Relaxed structures from a DFT study of an adatom of F on free-standing monolayer 1T-SnS2

They can include metastable forms and reference structures, such as a clean host or a free molecule. Learned potentials proposed many of the starting structures, and made any amorphous part.

A slab (FS72Sn36, charge +2, net moment 1 μB), relaxed in r2SCAN+rVV10:
109
Lattice="21.931 0 0 -10.9655 18.9928 0 0 0 19" pbc="T T F"
S 20.033 1.108 7.535
S 1.83 1.014 7.619
S 5.555 1.096 7.554
S 9.148 1.083 7.617
S 12.782 1.086 7.611
S 16.414 1.086 7.593
S -0.002 4.219 7.616
S 3.658 4.213 7.643
S 18.257 4.25 7.605
S 7.318 4.255 7.639
S 10.962 4.257 7.636
S 14.603 4.253 7.62
S -1.83 7.391 7.629
S 1.83 7.381 7.64
S 16.438 7.4 7.626
S -3.665 10.569 7.642
S -0.001 10.553 7.628
S 3.659 10.55 7.642
S -1.838 13.726 7.626
S 1.824 13.723 7.614
S 5.483 13.72 7.632
S -3.662 16.906 7.623
S -0.002 16.908 7.601
S 3.633 16.903 7.601
S 7.265 16.902 7.594
S 10.91 16.898 7.615
S 5.485 7.393 7.662
S 9.143 7.427 7.674
S 12.78 7.424 7.662
S 7.321 10.567 7.679
S 10.981 10.615 7.729
S 14.604 10.554 7.653
S -5.511 13.747 7.732
S 9.161 13.721 7.697
S 12.854 13.821 7.891
S -7.391 16.828 7.874
Sn 3.783 0.113 8.947
Sn 21.805 0.078 8.967
Sn 7.367 0.04 9.091
Sn 10.981 0.029 9.084
Sn 14.599 0.025 9.076
Sn 18.214 0.035 9.053
Sn 1.812 3.187 9.088
Sn 5.505 3.216 9.097
Sn 9.151 3.199 9.099
Sn 12.787 3.191 9.095
Sn 16.425 3.193 9.076
Sn 20.072 3.2 9.065
Sn -3.658 6.338 9.092
Sn -0.001 6.341 9.098
Sn 3.65 6.346 9.12
Sn 10.96 6.349 9.129
Sn 14.612 6.342 9.106
Sn 7.312 6.358 9.131
Sn -5.461 9.466 9.102
Sn -1.813 9.493 9.098
Sn 1.829 9.501 9.105
Sn 5.472 9.505 9.13
Sn 14.655 12.545 9.139
Sn -3.608 12.65 9.121
Sn 0.018 12.662 9.088
Sn 3.644 12.667 9.094
Sn 7.277 12.668 9.136
Sn -1.768 15.841 9.071
Sn 1.827 15.838 9.074
Sn 5.426 15.839 9.078
Sn 9.004 15.85 9.093
Sn -5.353 15.86 9.139
Sn 9.124 9.511 9.164
Sn 12.778 9.488 9.165
Sn 10.928 12.667 9.244
Sn 12.559 15.95 9.186
F -9.514 18.036 10.046
S 3.628 2.042 10.536
S -0.004 2.066 10.514
S 14.614 2.128 10.55
S 18.267 2.125 10.528
S 1.818 17.95 10.546
S 5.467 17.959 10.537
S 9.131 17.986 10.504
S 7.298 2.121 10.558
S 10.958 2.126 10.562
S -1.826 5.271 10.557
S 1.82 5.259 10.573
S 5.467 5.27 10.591
S 9.131 5.288 10.59
S 12.792 5.293 10.579
S 16.447 5.291 10.559
S -3.644 8.445 10.572
S 0.001 8.441 10.571
S 3.642 8.445 10.589
S 7.293 8.451 10.613
S 10.96 8.461 10.626
S 14.635 8.462 10.588
S -5.445 11.594 10.607
S -1.807 11.609 10.575
S 1.823 11.615 10.567
S 5.458 11.621 10.591
S -3.574 14.787 10.597
S 0.009 14.783 10.551
S 3.629 14.787 10.555
S 7.238 14.804 10.579
S -1.828 17.944 10.551
S -5.519 17.983 10.554
S 9.101 11.625 10.654
S 12.823 11.648 10.664
S 10.791 14.846 10.658
S -6.747 14.552 11.122
S -8.229 15.802 11.465

A slab (FS72Sn36, charge +2, net moment 1 μB), relaxed in r2SCAN+rVV10:
109
Lattice="21.931 0 0 -10.9655 18.9928 0 0 0 19" pbc="T T F"
S 1.903 1.095 7.273
S 5.509 1.07 7.349
S 12.767 1.071 7.336
S 16.378 1.096 7.26
S 0.01 4.212 7.322
S 3.684 4.235 7.349
S 14.594 4.237 7.34
S 18.272 4.213 7.317
S -1.825 7.381 7.308
S 1.849 7.379 7.331
S 16.43 7.382 7.329
S -3.664 10.547 7.309
S 0.01 10.546 7.305
S 3.675 10.538 7.335
S 14.604 10.54 7.341
S 9.141 13.629 7.284
S -5.489 13.718 7.319
S -1.828 13.724 7.305
S 1.835 13.716 7.307
S 5.498 13.712 7.329
S 12.783 13.713 7.34
S -7.314 16.889 7.332
S -3.654 16.9 7.33
S -0.003 16.899 7.322
S 3.662 16.889 7.317
S 20.108 1.015 7.357
S 9.137 1.074 7.362
S 7.319 4.227 7.389
S 10.956 4.229 7.384
S 5.502 7.378 7.375
S 9.139 7.379 7.396
S 12.776 7.38 7.373
S 7.315 10.52 7.361
S 10.965 10.521 7.363
S 7.348 16.897 7.362
S 10.936 16.897 7.369
Sn 0.144 0.081 8.712
Sn 18.135 0.082 8.702
Sn 9.14 15.66 8.72
Sn 3.704 0.003 8.8
Sn 7.327 0 8.829
Sn 10.951 0 8.82
Sn 14.575 0.004 8.784
Sn -1.826 3.179 8.784
Sn 1.856 3.202 8.796
Sn 5.502 3.174 8.85
Sn 12.777 3.174 8.839
Sn 16.422 3.203 8.785
Sn -3.654 6.343 8.773
Sn 0.002 6.343 8.776
Sn 3.666 6.342 8.833
Sn 14.613 6.343 8.828
Sn -5.476 9.499 8.794
Sn -1.827 9.503 8.768
Sn 1.824 9.499 8.791
Sn 5.478 9.481 8.84
Sn 12.801 9.481 8.843
Sn 7.292 12.618 8.809
Sn 10.987 12.618 8.814
Sn -7.298 12.654 8.792
Sn -3.648 12.658 8.773
Sn -0.005 12.658 8.766
Sn 3.646 12.655 8.78
Sn -9.123 15.819 8.803
Sn -5.47 15.82 8.785
Sn -1.826 15.821 8.785
Sn 1.818 15.821 8.77
Sn 5.471 15.82 8.79
Sn 9.139 3.169 8.862
Sn 7.316 6.327 8.872
Sn 10.963 6.328 8.87
Sn 9.14 9.475 8.864
S 9.138 17.94 10.144
S 0.012 2.102 10.242
S 18.262 2.102 10.235
S -1.824 11.606 10.238
S 0.007 14.764 10.247
S 5.483 17.955 10.237
S 3.647 2.105 10.273
S 7.31 2.096 10.315
S 10.973 2.095 10.308
S 14.632 2.103 10.26
S -1.828 5.272 10.253
S 1.815 5.282 10.275
S 5.471 5.276 10.32
S 9.14 5.271 10.338
S 12.809 5.274 10.314
S 16.463 5.28 10.269
S -3.643 8.439 10.251
S -0.009 8.441 10.251
S 7.301 8.447 10.327
S 10.977 8.446 10.328
S 14.644 8.447 10.294
S 3.635 8.451 10.293
S -5.472 11.612 10.259
S 1.822 11.615 10.252
S 5.468 11.614 10.283
S 9.138 11.617 10.287
S 12.81 11.612 10.291
S -7.308 14.773 10.27
S -3.654 14.764 10.254
S 3.656 14.775 10.256
S 7.323 14.767 10.251
S 10.952 14.766 10.257
S -5.478 17.923 10.278
S -1.823 17.915 10.282
S 1.829 17.923 10.265
S -9.137 17.955 10.25
F 9.138 17.949 11.74

A slab (FS72Sn36, charge +1), relaxed in r2SCAN+rVV10:
109
Lattice="21.931 0 0 -10.9655 18.9928 0 0 0 19" pbc="T T F"
S 1.893 1.093 7.258
S 5.502 1.059 7.308
S 9.138 1.057 7.315
S 12.774 1.059 7.309
S 16.383 1.093 7.259
S 0 4.214 7.321
S 3.669 4.235 7.308
S 7.315 4.223 7.313
S 10.961 4.223 7.313
S 14.608 4.235 7.308
S 18.277 4.214 7.321
S -1.827 7.383 7.323
S 1.828 7.386 7.321
S 5.485 7.385 7.316
S 9.138 7.38 7.313
S 12.792 7.385 7.315
S 16.449 7.386 7.32
S 7.304 10.533 7.309
S 10.972 10.533 7.308
S -3.654 10.552 7.322
S 0.001 10.552 7.323
S 3.656 10.552 7.322
S 14.621 10.552 7.32
S 9.138 13.641 7.259
S -5.485 13.719 7.322
S -1.827 13.717 7.323
S 1.831 13.719 7.325
S 5.489 13.721 7.323
S 12.788 13.721 7.321
S -7.316 16.885 7.321
S -3.655 16.883 7.32
S 0.001 16.882 7.322
S 3.662 16.885 7.323
S 20.103 1.017 7.364
S 7.345 16.902 7.367
S 10.933 16.901 7.364
Sn 0.145 0.083 8.71
Sn 18.13 0.085 8.711
Sn 9.139 15.659 8.711
Sn 3.705 0.005 8.774
Sn 7.324 0.001 8.785
Sn 10.953 0.001 8.786
Sn 14.571 0.005 8.776
Sn -1.827 3.184 8.795
Sn 1.857 3.206 8.774
Sn 5.498 3.174 8.779
Sn 9.138 3.168 8.785
Sn 12.778 3.174 8.779
Sn 16.419 3.207 8.774
Sn -3.656 6.342 8.787
Sn 0.002 6.342 8.788
Sn 3.663 6.342 8.785
Sn 7.313 6.33 8.785
Sn 10.964 6.33 8.785
Sn 14.614 6.342 8.784
Sn -5.479 9.498 8.787
Sn -1.827 9.5 8.79
Sn 1.825 9.498 8.789
Sn 5.477 9.485 8.786
Sn 9.138 9.479 8.779
Sn 12.8 9.484 8.784
Sn 7.29 12.616 8.776
Sn 10.987 12.616 8.775
Sn -7.301 12.655 8.787
Sn -3.651 12.66 8.79
Sn -0.003 12.66 8.792
Sn 3.647 12.656 8.79
Sn -9.121 15.818 8.794
Sn -5.472 15.823 8.787
Sn -1.827 15.824 8.788
Sn 1.818 15.823 8.789
Sn 5.468 15.818 8.797
S 9.139 17.938 10.141
S 0.019 2.104 10.237
S 3.657 2.111 10.235
S 14.62 2.112 10.236
S 18.257 2.105 10.237
S 12.794 5.276 10.25
S 9.139 11.605 10.236
S 7.326 14.759 10.238
S 10.952 14.758 10.237
S -9.133 17.957 10.236
S 5.479 17.958 10.238
S 7.311 2.11 10.25
S 10.966 2.11 10.251
S -1.827 5.274 10.258
S 1.831 5.282 10.254
S 5.483 5.276 10.25
S 9.138 5.276 10.252
S 16.446 5.282 10.253
S -3.654 8.441 10.256
S -0.001 8.441 10.257
S 3.654 8.442 10.256
S 7.311 8.441 10.251
S 10.966 8.441 10.25
S 14.623 8.442 10.255
S -5.482 11.607 10.256
S -1.827 11.607 10.259
S 1.827 11.607 10.258
S 5.479 11.601 10.255
S 12.798 11.601 10.253
S -7.312 14.773 10.258
S -3.655 14.771 10.257
S 0.001 14.771 10.258
S 3.658 14.774 10.26
S -5.476 17.937 10.253
S -1.827 17.936 10.256
S 1.821 17.937 10.255
F 9.148 17.94 11.742

A slab (FS72Sn36, charge +1), relaxed in r2SCAN+rVV10:
109
Lattice="21.931 0 0 -10.9655 18.9928 0 0 0 19" pbc="T T F"
F 20.178 2.054 7.713
S 20.071 0.394 7.819
S 1.798 1.041 8.167
S 16.466 1.043 8.198
S 5.476 1.054 8.219
S 9.138 1.055 8.24
S 12.798 1.056 8.231
S 3.65 4.238 8.205
S 7.308 4.22 8.23
S 10.968 4.22 8.235
S 14.626 4.235 8.218
S 5.479 7.387 8.248
S 9.139 7.38 8.247
S 7.319 16.789 8.219
S 10.989 16.752 8.213
S -7.318 16.86 8.246
S -0.022 4.343 8.252
S 18.298 4.319 8.258
S -1.827 7.43 8.304
S 1.833 7.429 8.262
S 12.798 7.385 8.252
S 16.447 7.42 8.264
S 7.31 10.535 8.264
S 10.969 10.533 8.267
S -3.655 10.572 8.282
S 0.004 10.573 8.282
S 3.661 10.56 8.268
S 14.621 10.552 8.27
S -5.485 13.718 8.272
S -1.825 13.727 8.272
S 1.835 13.722 8.272
S 5.484 13.694 8.268
S 9.141 13.668 8.266
S 12.803 13.68 8.271
S -3.655 16.883 8.253
S 0.007 16.885 8.256
S 3.672 16.869 8.255
Sn 1.826 3.177 9.624
Sn 16.444 3.179 9.649
Sn 11.011 18.873 9.613
Sn 7.31 0.002 9.707
Sn 10.963 0.003 9.712
Sn 5.478 3.165 9.683
Sn 9.136 3.163 9.702
Sn 12.793 3.166 9.695
Sn 3.659 6.338 9.712
Sn 7.311 6.323 9.707
Sn 10.964 6.323 9.71
Sn 14.616 6.338 9.717
Sn -5.494 9.528 9.744
Sn 1.844 9.532 9.743
Sn 5.486 9.486 9.732
Sn 9.139 9.476 9.73
Sn 12.793 9.484 9.735
Sn 7.31 12.627 9.741
Sn 10.972 12.625 9.744
Sn -7.306 12.652 9.744
Sn -3.655 12.683 9.742
Sn 0.004 12.684 9.742
Sn 3.657 12.658 9.742
Sn -5.476 15.829 9.725
Sn -1.826 15.838 9.729
Sn 1.826 15.831 9.729
Sn 5.469 15.782 9.735
Sn 9.144 15.753 9.725
Sn 12.816 15.773 9.734
Sn 7.258 18.896 9.659
Sn -7.304 18.984 9.67
Sn 3.644 18.989 9.689
Sn -1.826 3.463 9.8
Sn -3.688 6.425 9.757
Sn 0.038 6.429 9.757
Sn -1.826 9.545 9.755
S -0.099 2.061 10.968
S 18.371 2.078 11.001
S 3.605 2.105 11.119
S 14.66 2.109 11.141
S -9.148 17.943 11.149
S 9.147 17.926 11.099
S 7.293 2.111 11.163
S 10.975 2.111 11.169
S 1.822 5.25 11.166
S 5.471 5.257 11.164
S 9.136 5.261 11.173
S 12.803 5.26 11.172
S 16.458 5.256 11.174
S 3.656 8.432 11.197
S 7.309 8.419 11.19
S 10.967 8.418 11.192
S 14.624 8.431 11.2
S -3.667 8.49 11.23
S 0.016 8.493 11.23
S -5.483 11.623 11.216
S -1.825 11.638 11.219
S 1.834 11.627 11.214
S 5.483 11.593 11.207
S 9.139 11.583 11.206
S 12.798 11.588 11.211
S 10.972 14.75 11.205
S -7.302 14.773 11.208
S -3.655 14.792 11.203
S 0.003 14.792 11.204
S 3.655 14.776 11.208
S 7.309 14.756 11.2
S 5.489 17.937 11.17
S -5.498 17.953 11.169
S -1.829 17.951 11.184
S 1.839 17.951 11.179
S -1.826 5.406 11.287

A slab (FS72Sn36, net moment 1 μB), relaxed in r2SCAN+rVV10:
109
Lattice="21.931 0 0 -10.9655 18.9928 0 0 0 19" pbc="T T F"
S 5.505 1.062 7.725
S 9.164 1.068 7.695
S 3.671 4.235 7.727
S 7.342 4.239 7.705
S 1.808 7.372 7.721
S 5.507 7.401 7.696
S -0.029 10.531 7.718
S 3.649 10.547 7.694
S -1.858 13.7 7.718
S 1.814 13.708 7.703
S -3.675 16.871 7.72
S -0.006 16.878 7.694
S 12.827 1.07 7.754
S 11.01 4.24 7.751
S 14.676 4.211 7.849
S -1.848 7.353 7.807
S 9.177 7.416 7.752
S 12.825 7.405 7.812
S 16.462 7.367 7.841
S -3.68 10.536 7.782
S 7.341 10.573 7.755
S 14.612 10.572 7.841
S -5.52 13.714 7.806
S 5.483 13.726 7.773
S 3.663 16.877 7.773
S 16.52 1.039 7.94
S 1.85 1.068 7.871
S -0.035 4.185 7.86
S 18.315 4.158 7.945
S 10.985 10.605 7.85
S 9.159 13.787 7.941
S 12.759 13.781 7.944
S -7.356 16.869 7.857
S 7.315 16.885 7.999
S 20.152 0.933 8.222
S 10.886 16.984 8.22
Sn 7.352 0.005 9.167
Sn 5.527 3.19 9.182
Sn 9.165 3.178 9.179
Sn 7.335 6.348 9.18
Sn 10.983 6.341 9.237
Sn 3.681 6.362 9.168
Sn -1.831 9.491 9.231
Sn 1.823 9.492 9.165
Sn 5.48 9.497 9.17
Sn 3.634 12.644 9.176
Sn -3.661 12.66 9.23
Sn -0.013 12.653 9.167
Sn -5.474 15.835 9.25
Sn -1.832 15.823 9.164
Sn 1.802 15.817 9.176
Sn 0 18.989 9.169
Sn 3.755 0.019 9.265
Sn 1.893 3.239 9.269
Sn 12.807 3.172 9.252
Sn -3.647 6.322 9.328
Sn 0.011 6.332 9.252
Sn 14.631 6.33 9.3
Sn -5.482 9.497 9.286
Sn 9.15 9.505 9.254
Sn 12.798 9.506 9.301
Sn 7.278 12.63 9.262
Sn -7.313 12.673 9.328
Sn 5.429 15.796 9.304
Sn 3.611 18.981 9.261
Sn 16.457 3.154 9.395
Sn 10.96 12.676 9.397
Sn -1.799 3.161 9.479
Sn -9.125 15.854 9.477
Sn 0.231 0.131 9.566
Sn 9.06 15.777 9.555
Sn 7.227 18.952 9.555
S 7.351 2.122 10.635
S 5.514 5.303 10.635
S 3.663 8.452 10.633
S 1.809 11.592 10.633
S -0.021 14.762 10.633
S -1.813 17.937 10.631
S 10.958 2.102 10.66
S 3.752 2.165 10.695
S 9.143 5.278 10.661
S 12.783 5.276 10.73
S 1.902 5.355 10.696
S 7.299 8.439 10.661
S 10.961 8.432 10.73
S -3.639 8.46 10.746
S 0.02 8.458 10.679
S -5.457 11.611 10.745
S -1.817 11.612 10.673
S 5.428 11.552 10.668
S 3.574 14.725 10.683
S -3.629 14.78 10.678
S 1.754 17.917 10.668
S -5.375 17.961 10.693
S 14.574 2.095 10.767
S -1.796 5.332 10.817
S 16.445 5.294 10.807
S 14.628 8.445 10.761
S 9.101 11.575 10.769
S 12.808 11.595 10.807
S 7.153 14.612 10.833
S -7.244 14.771 10.815
S 5.265 17.882 10.832
S 18.256 2.121 10.945
S 0.178 2.307 10.886
S 10.966 14.753 10.945
S -8.872 17.992 10.883
S 8.323 17.469 11.306
F 10.255 18.566 11.252

A slab (FS72Sn36, net moment 1 μB), relaxed in r2SCAN+rVV10:
109
Lattice="21.931 0 0 -10.9655 18.9928 0 0 0 19" pbc="T T F"
S 1.836 1.064 7.376
S 5.489 1.058 7.373
S 9.14 1.058 7.374
S 12.795 1.056 7.376
S 16.437 1.065 7.361
S 20.148 1.067 7.39
S 0.002 4.223 7.393
S 3.658 4.223 7.383
S 7.313 4.221 7.381
S 10.968 4.221 7.38
S 14.624 4.222 7.382
S 18.281 4.223 7.386
S -1.824 7.385 7.384
S 1.831 7.384 7.384
S 5.486 7.384 7.382
S 9.141 7.384 7.381
S 12.795 7.384 7.38
S 16.452 7.386 7.381
S -3.652 10.549 7.377
S 0.003 10.548 7.377
S 3.657 10.547 7.378
S 7.311 10.547 7.378
S 10.969 10.545 7.374
S 14.624 10.548 7.375
S -5.478 13.714 7.37
S -1.825 13.714 7.371
S 1.829 13.713 7.373
S 5.482 13.713 7.382
S 9.137 13.705 7.371
S 12.801 13.716 7.369
S 7.324 16.84 7.383
S -7.306 16.878 7.368
S -3.652 16.883 7.369
S 0.001 16.881 7.37
S 3.656 16.879 7.375
S 10.963 16.886 7.399
Sn 7.313 -0.001 8.838
Sn 18.217 0.034 8.79
Sn 5.487 3.166 8.846
Sn 9.14 3.165 8.846
Sn 12.793 3.166 8.846
Sn -3.651 6.335 8.85
Sn 7.313 6.33 8.849
Sn 10.968 6.331 8.848
Sn 14.621 6.337 8.848
Sn -5.48 9.498 8.843
Sn -1.825 9.497 8.845
Sn 1.831 9.495 8.845
Sn 5.485 9.493 8.846
Sn 9.141 9.494 8.845
Sn 12.796 9.496 8.843
Sn -7.307 12.661 8.836
Sn -3.653 12.661 8.839
Sn 0.001 12.66 8.839
Sn 3.656 12.657 8.843
Sn 7.309 12.652 8.847
Sn 10.972 12.657 8.835
Sn -9.131 15.824 8.843
Sn -5.48 15.826 8.833
Sn -1.827 15.825 8.835
Sn 1.826 15.822 8.837
Sn 9.141 15.79 8.846
Sn -7.301 18.99 8.834
Sn -0.005 18.991 8.838
Sn 3.638 18.984 8.848
Sn 0.034 0.016 8.852
Sn -1.823 3.171 8.865
Sn 1.835 3.172 8.855
Sn 16.448 3.185 8.854
Sn 0.005 6.333 8.854
Sn 3.66 6.332 8.85
Sn 5.48 15.821 8.853
S 0.012 2.117 10.328
S 3.664 2.108 10.309
S 7.314 2.107 10.308
S 10.967 2.107 10.308
S 14.622 2.108 10.306
S 18.264 2.136 10.314
S -1.825 5.283 10.322
S 1.836 5.279 10.32
S 5.488 5.274 10.314
S 9.141 5.274 10.313
S 12.795 5.275 10.313
S 16.445 5.289 10.318
S -3.653 8.445 10.313
S 0.003 8.445 10.314
S 3.659 8.441 10.314
S 7.314 8.44 10.312
S 10.97 8.441 10.311
S 14.622 8.446 10.312
S -5.481 11.609 10.306
S -1.826 11.608 10.307
S 1.828 11.606 10.308
S 5.483 11.601 10.312
S 9.142 11.602 10.306
S 12.798 11.606 10.304
S 10.976 14.749 10.306
S -7.304 14.77 10.303
S -3.653 14.773 10.301
S -0.001 14.771 10.303
S 3.649 14.767 10.309
S 7.308 14.759 10.318
S -9.11 17.94 10.307
S -5.477 17.935 10.301
S -1.829 17.935 10.303
S 1.814 17.933 10.307
S 5.452 17.933 10.308
S 9.146 17.932 10.369
F 10.197 17.342 11.639

A slab (FS72Sn36, net moment 1 μB), relaxed in r2SCAN+rVV10:
109
Lattice="21.931 0 0 -10.9655 18.9928 0 0 0 19" pbc="T T F"
S 9.12 1.05 6.762
S 5.421 1.054 6.803
S 12.802 1.056 6.761
S 16.487 1.076 6.791
S 3.623 4.19 6.814
S 7.291 4.212 6.769
S 10.959 4.216 6.759
S 14.623 4.224 6.774
S 18.272 4.237 6.808
S -1.818 7.383 6.804
S 1.817 7.381 6.802
S 5.468 7.377 6.775
S 9.131 7.378 6.765
S 12.793 7.381 6.77
S 16.452 7.39 6.783
S 7.31 10.547 6.77
S 10.967 10.538 6.777
S 14.627 10.541 6.779
S -3.651 10.554 6.783
S 0.004 10.555 6.786
S 3.657 10.557 6.778
S -5.488 13.727 6.787
S -1.825 13.721 6.778
S 1.838 13.724 6.775
S 5.503 13.737 6.776
S 9.16 13.708 6.787
S 12.8 13.684 6.793
S -3.673 16.881 6.782
S 0.006 16.882 6.767
S 3.687 16.889 6.773
S 7.387 16.929 6.843
S 0.004 4.196 6.885
S -7.351 16.913 6.862
S 1.702 1.018 6.983
S 20.214 1.082 6.982
S 11.012 16.929 6.966
Sn 10.969 -0.002 8.225
Sn 14.642 0.007 8.231
Sn 9.132 3.161 8.223
Sn 12.79 3.165 8.227
Sn 7.305 6.327 8.231
Sn 10.961 6.325 8.23
Sn 14.616 6.332 8.241
Sn -5.484 9.497 8.247
Sn 5.485 9.501 8.239
Sn 9.136 9.487 8.236
Sn 12.793 9.486 8.242
Sn 14.618 12.649 8.248
Sn -3.655 12.667 8.245
Sn 0.008 12.671 8.245
Sn 3.671 12.676 8.24
Sn 7.327 12.666 8.236
Sn -1.826 15.831 8.239
Sn 1.846 15.836 8.235
Sn -3.667 18.987 8.24
Sn 3.612 0.014 8.323
Sn 18.338 0.058 8.278
Sn 1.825 3.148 8.337
Sn 5.476 3.164 8.255
Sn 16.44 3.178 8.26
Sn 20.061 3.16 8.298
Sn -3.663 6.341 8.261
Sn -0.003 6.338 8.293
Sn 3.649 6.334 8.258
Sn -1.826 9.504 8.254
Sn 1.832 9.506 8.253
Sn 10.97 12.637 8.259
Sn -5.495 15.828 8.268
Sn 5.521 15.847 8.253
Sn 9.225 15.826 8.257
Sn 12.743 15.787 8.264
S 7.31 2.106 9.701
S 10.959 2.106 9.688
S 14.607 2.113 9.703
S -1.846 5.29 9.748
S 5.483 5.276 9.712
S 9.131 5.266 9.693
S 12.783 5.269 9.698
S 16.432 5.287 9.723
S 7.306 8.432 9.7
S 10.96 8.425 9.702
S 14.617 8.435 9.711
S -3.657 8.452 9.721
S 0.003 8.46 9.732
S 3.661 8.45 9.714
S -5.48 11.607 9.713
S -1.823 11.618 9.712
S 1.839 11.621 9.709
S 5.493 11.614 9.702
S 9.135 11.584 9.711
S 12.797 11.58 9.72
S -7.321 14.757 9.721
S -3.651 14.776 9.714
S 0.01 14.784 9.702
S 3.674 14.786 9.704
S 7.343 14.772 9.703
S -5.47 17.944 9.733
S -1.824 17.942 9.697
S 1.838 17.945 9.692
S 5.498 17.962 9.706
S 3.671 2.12 9.786
S 18.238 2.139 9.785
S 1.842 5.297 9.757
S 10.972 14.71 9.779
S -8.896 17.79 10.046
S 8.906 17.8 10.027
S -0.004 2.4 10.065
Sn 0.003 0.002 10.322
F -10.962 18.988 12.241

A slab (FS72Sn36, net moment 1 μB), relaxed in r2SCAN+rVV10:
109
Lattice="21.931 0 0 -10.9655 18.9928 0 0 0 19" pbc="T T F"
S 5.502 1.05 7.302
S 20.105 1.006 7.348
S 1.898 1.096 7.255
S 9.138 1.056 7.308
S 12.775 1.05 7.299
S 16.381 1.095 7.252
S 0.012 4.221 7.314
S 3.661 4.24 7.301
S 7.323 4.227 7.305
S 10.955 4.227 7.305
S 14.617 4.24 7.301
S 18.266 4.221 7.314
S -1.827 7.384 7.317
S 1.827 7.378 7.313
S 5.485 7.384 7.306
S 9.139 7.371 7.303
S 12.793 7.384 7.308
S 16.45 7.379 7.315
S 7.297 10.535 7.297
S 10.981 10.536 7.299
S -3.648 10.556 7.317
S -0.007 10.555 7.315
S 3.661 10.555 7.31
S 14.615 10.556 7.315
S 9.139 13.634 7.251
S -5.485 13.718 7.318
S -1.828 13.709 7.315
S 1.829 13.718 7.313
S 5.489 13.707 7.309
S 12.788 13.709 7.314
S -7.306 16.892 7.316
S -3.663 16.885 7.314
S 0.007 16.885 7.312
S 3.651 16.892 7.31
S 7.359 16.908 7.35
S 10.917 16.911 7.356
Sn 0.145 0.088 8.706
Sn 18.134 0.084 8.703
Sn 9.137 15.653 8.704
Sn 3.704 0.005 8.773
Sn 7.324 0.001 8.78
Sn 10.954 0.001 8.777
Sn 14.574 0.004 8.768
Sn -1.827 3.178 8.789
Sn 1.857 3.206 8.771
Sn 5.498 3.174 8.774
Sn 9.139 3.167 8.778
Sn 12.78 3.173 8.773
Sn 16.422 3.204 8.77
Sn -3.655 6.339 8.783
Sn 0.001 6.339 8.782
Sn 3.663 6.341 8.778
Sn 7.313 6.329 8.777
Sn 10.965 6.329 8.778
Sn 14.615 6.341 8.78
Sn -5.48 9.498 8.783
Sn -1.827 9.499 8.785
Sn 1.826 9.498 8.78
Sn 5.478 9.484 8.775
Sn 9.139 9.479 8.771
Sn 12.799 9.484 8.779
Sn 7.29 12.615 8.766
Sn 10.987 12.616 8.769
Sn -7.304 12.658 8.783
Sn -3.652 12.66 8.785
Sn -0.002 12.66 8.783
Sn 3.649 12.657 8.778
Sn -9.129 15.822 8.792
Sn -5.476 15.824 8.783
Sn -1.827 15.825 8.781
Sn 1.822 15.823 8.779
Sn 5.474 15.822 8.785
S 9.138 17.94 10.143
S 0.035 2.102 10.239
S 3.653 2.109 10.233
S 7.321 2.107 10.246
S 10.958 2.106 10.245
S 14.625 2.107 10.231
S 18.243 2.099 10.237
S 1.833 5.284 10.25
S 5.486 5.286 10.245
S 9.139 5.275 10.244
S 12.792 5.284 10.246
S 3.662 8.438 10.249
S 7.304 8.434 10.243
S 10.973 8.434 10.245
S 1.829 11.615 10.249
S 5.479 11.599 10.245
S 9.138 11.609 10.229
S 12.797 11.598 10.249
S 7.336 14.744 10.235
S 10.938 14.744 10.238
S 0.008 14.768 10.25
S 3.65 14.768 10.25
S 1.821 17.937 10.247
S -9.13 17.975 10.239
S 5.477 17.972 10.234
S -1.826 5.283 10.255
S 16.445 5.282 10.25
S -3.648 8.437 10.253
S -0.006 8.438 10.251
S 14.615 8.437 10.252
S -5.482 11.615 10.253
S -1.826 11.607 10.253
S -7.304 14.769 10.256
S -3.661 14.768 10.252
S -5.474 17.938 10.251
S -1.826 17.944 10.251
F 9.122 17.969 11.749
